Relaxed structures from a DFT study of the reaction Si2H6(g) → Si2H5* + H* (dissociative adsorption) at two top atoms that surface each other across a trough (bare Si and bare Si) on otherwise H-covered Si(110)

They can include metastable forms and reference structures, such as a clean host or a free molecule. Learned potentials proposed many of the starting structures, and made any amorphous part.

A slab (H28Si62), relaxed in r2SCAN+rVV10 with the first 24 atoms held:
90
Lattice="11.5311 0 0 0 10.8716 0 0 0 27.5" pbc="T T F"
H 0 0.499 6
H 3.844 0.499 6
H 7.687 0.499 6
H 1.922 3.578 6
H 5.766 3.578 6
H 9.609 3.578 6
H 0 5.934 6
H 3.844 5.934 6
H 7.687 5.934 6
H 1.922 9.014 6
H 5.766 9.014 6
H 9.609 9.014 6
Si 0 1.359 7.217
Si 3.844 1.359 7.217
Si 7.687 1.359 7.217
Si 1.922 2.718 7.217
Si 5.766 2.718 7.217
Si 9.609 2.718 7.217
Si 0 6.795 7.217
Si 3.844 6.795 7.217
Si 7.687 6.795 7.217
Si 1.922 8.154 7.217
Si 5.766 8.154 7.217
Si 9.609 8.154 7.217
Si 0.003 -0.001 9.13
Si 1.922 4.079 9.128
Si 5.762 4.086 9.116
Si 9.613 4.075 9.133
Si 0 5.44 9.135
Si 3.84 5.443 9.137
Si 7.69 5.434 9.128
Si 1.92 9.509 9.135
Si 5.765 9.513 9.131
Si 9.612 9.515 9.129
Si 3.841 10.866 9.127
Si 7.688 10.868 9.13
Si 3.834 1.351 11.049
Si 1.922 2.721 11.047
Si 5.762 2.699 11.013
Si 9.619 2.707 11.049
Si 7.684 6.806 11.037
Si 9.605 8.161 11.05
Si 0.011 1.345 11.059
Si 7.692 1.355 11.052
Si 0.001 6.804 11.055
Si 3.84 6.792 11.066
Si 1.928 8.159 11.062
Si 5.757 8.16 11.051
Si 1.938 4.101 12.948
Si 5.742 4.143 12.866
Si 9.615 4.082 12.953
Si 0.004 5.443 12.973
Si 7.701 5.445 12.951
Si 3.83 5.507 13.038
Si 1.935 9.455 13.03
Si 5.759 9.483 13
Si 9.607 9.512 12.982
Si 0.017 10.838 12.973
Si 3.841 10.849 12.965
Si 7.667 10.865 12.974
Si 5.741 2.652 14.649
Si 11.519 1.349 14.865
Si 3.793 1.381 14.872
Si 7.697 1.393 14.894
Si 1.876 2.735 14.854
Si 9.621 2.729 14.874
Si 0.033 6.801 14.891
Si 7.678 6.811 14.859
Si 2.042 8.025 14.923
Si 5.688 8.065 14.88
Si 9.624 8.127 14.879
Si 3.893 6.558 15.146
H 5.675 3.962 15.768
H 7.719 5.884 16.039
H 11.529 0.508 16.102
H 3.905 0.559 16.115
H 7.595 0.56 16.129
H 1.834 3.587 16.078
H 9.629 3.588 16.098
H 11.5 5.897 16.083
H 1.972 8.94 16.11
H 5.764 8.986 16.06
H 9.601 9.006 16.091
H 3.798 3.473 17.251
Si 5.153 4.059 17.28
H 6.151 7.078 17.712
H 6.087 3.039 17.842
Si 5.284 6.101 18.402
H 3.896 6.601 18.537
H 5.857 5.842 19.756

A slab (H28Si62), relaxed in r2SCAN+rVV10 with the first 24 atoms held:
90
Lattice="11.5311 0 0 0 10.8716 0 0 0 27.5" pbc="T T F"
H 0 0.499 6
H 3.844 0.499 6
H 7.687 0.499 6
H 1.922 3.578 6
H 5.766 3.578 6
H 9.609 3.578 6
H 0 5.934 6
H 3.844 5.934 6
H 7.687 5.934 6
H 1.922 9.014 6
H 5.766 9.014 6
H 9.609 9.014 6
Si 0 1.359 7.217
Si 3.844 1.359 7.217
Si 7.687 1.359 7.217
Si 1.922 2.718 7.217
Si 5.766 2.718 7.217
Si 9.609 2.718 7.217
Si 0 6.795 7.217
Si 3.844 6.795 7.217
Si 7.687 6.795 7.217
Si 1.922 8.154 7.217
Si 5.766 8.154 7.217
Si 9.609 8.154 7.217
Si 7.686 -0.001 9.13
Si 1.923 4.082 9.122
Si 5.764 4.079 9.13
Si 9.609 4.08 9.128
Si 0 5.437 9.129
Si 3.845 5.44 9.142
Si 7.686 5.435 9.128
Si 1.924 9.511 9.131
Si 5.764 9.512 9.129
Si 9.608 9.514 9.128
Si 0.001 10.868 9.129
Si 3.844 10.87 9.13
Si 0 1.36 11.044
Si 3.844 1.361 11.046
Si 7.689 1.363 11.046
Si 1.923 2.718 11.031
Si 5.765 2.719 11.047
Si 9.611 2.72 11.046
Si -0.001 6.797 11.048
Si 7.685 6.794 11.045
Si 5.763 8.155 11.05
Si 9.607 8.152 11.044
Si 3.845 6.79 11.08
Si 1.924 8.152 11.052
Si 1.917 4.074 12.945
Si 3.841 0.009 12.971
Si 7.692 0.006 12.965
Si 5.771 4.069 12.973
Si 9.609 4.077 12.967
Si -0.001 5.437 12.967
Si 3.846 5.419 13.011
Si 7.688 5.437 12.965
Si 1.923 9.515 12.966
Si 5.768 9.527 12.958
Si 9.608 9.511 12.961
Si 11.529 10.868 12.96
Si 1.903 2.702 14.839
Si 3.837 1.377 14.886
Si 7.689 1.362 14.882
Si 11.52 1.358 14.87
Si 5.77 2.705 14.884
Si 9.606 2.71 14.879
Si 0.004 6.806 14.878
Si 3.843 6.79 14.935
Si 7.684 6.81 14.869
Si 1.929 8.147 14.875
Si 9.61 8.147 14.873
Si 5.757 8.154 14.857
H 1.856 3.626 16.009
H 0.002 0.49 16.087
H 3.824 0.501 16.097
H 7.695 0.484 16.092
H 5.782 3.591 16.09
H 9.615 3.582 16.093
H 0.008 5.933 16.093
H 7.7 5.931 16.076
H 1.924 9.019 16.089
H 5.762 9.019 16.078
H 9.609 9.022 16.085
Si 4.096 6.064 17.167
H 5.56 5.917 17.407
H 3.532 2.961 17.834
H 3.679 7.295 17.905
Si 3.085 4.292 18.317
H 1.603 4.359 18.293
H 3.54 4.45 19.726

A slab (H28Si62), relaxed in r2SCAN+rVV10 with the first 24 atoms held:
90
Lattice="11.5311 0 0 0 10.8716 0 0 0 27.5" pbc="T T F"
H 0 0.499 6
H 3.844 0.499 6
H 7.687 0.499 6
H 1.922 3.578 6
H 5.766 3.578 6
H 9.609 3.578 6
H 0 5.934 6
H 3.844 5.934 6
H 7.687 5.934 6
H 1.922 9.014 6
H 5.766 9.014 6
H 9.609 9.014 6
Si 0 1.359 7.217
Si 3.844 1.359 7.217
Si 7.687 1.359 7.217
Si 1.922 2.718 7.217
Si 5.766 2.718 7.217
Si 9.609 2.718 7.217
Si 0 6.795 7.217
Si 3.844 6.795 7.217
Si 7.687 6.795 7.217
Si 1.922 8.154 7.217
Si 5.766 8.154 7.217
Si 9.609 8.154 7.217
Si 0.003 0 9.131
Si 1.924 4.078 9.129
Si 5.761 4.088 9.12
Si 9.612 4.078 9.13
Si 0.002 5.438 9.133
Si 3.839 5.443 9.136
Si 7.69 5.436 9.131
Si 1.92 9.509 9.134
Si 5.764 9.51 9.134
Si 9.612 9.514 9.13
Si 3.842 10.867 9.128
Si 7.686 10.866 9.125
Si 3.835 1.355 11.049
Si 7.691 1.359 11.041
Si 5.761 2.705 11.024
Si 9.617 2.711 11.045
Si 7.683 6.802 11.044
Si 9.61 8.153 11.046
Si 0.009 1.352 11.055
Si 1.922 2.725 11.052
Si 0.005 6.797 11.054
Si 3.839 6.783 11.068
Si 1.93 8.157 11.057
Si 5.754 8.153 11.055
Si 5.733 4.158 12.887
Si 7.671 10.841 12.936
Si 1.944 4.104 12.957
Si 9.615 4.083 12.953
Si 0.006 5.442 12.978
Si 7.702 5.447 12.967
Si 1.927 9.462 13.018
Si 5.757 9.47 13.008
Si 9.616 9.507 12.972
Si 0.017 10.849 12.967
Si 3.843 10.84 12.952
Si 3.822 5.526 13.06
Si 5.756 2.589 14.613
Si 3.789 1.357 14.872
Si 7.724 1.35 14.851
Si 11.53 1.351 14.87
Si 1.891 2.736 14.866
Si 9.625 2.721 14.867
Si 0.031 6.814 14.887
Si 7.668 6.824 14.871
Si 2.039 8.043 14.906
Si 5.662 8.055 14.894
Si 9.618 8.133 14.876
Si 3.861 6.557 15.18
H 5.808 3.798 15.852
H -0.001 0.505 16.103
H 3.909 0.529 16.111
H 7.618 0.495 16.069
H 1.88 3.573 16.103
H 9.595 3.572 16.097
H 7.723 5.911 16.061
H 11.505 5.912 16.082
H 1.948 8.966 16.084
H 5.759 8.974 16.077
H 9.603 9.021 16.081
H 3.927 3.674 17.388
Si 5.393 3.851 17.37
H 5.828 5.214 17.741
H 6.053 0.839 18.206
H 8.019 2.28 18.23
Si 6.571 2.187 18.53
H 6.347 2.472 19.972
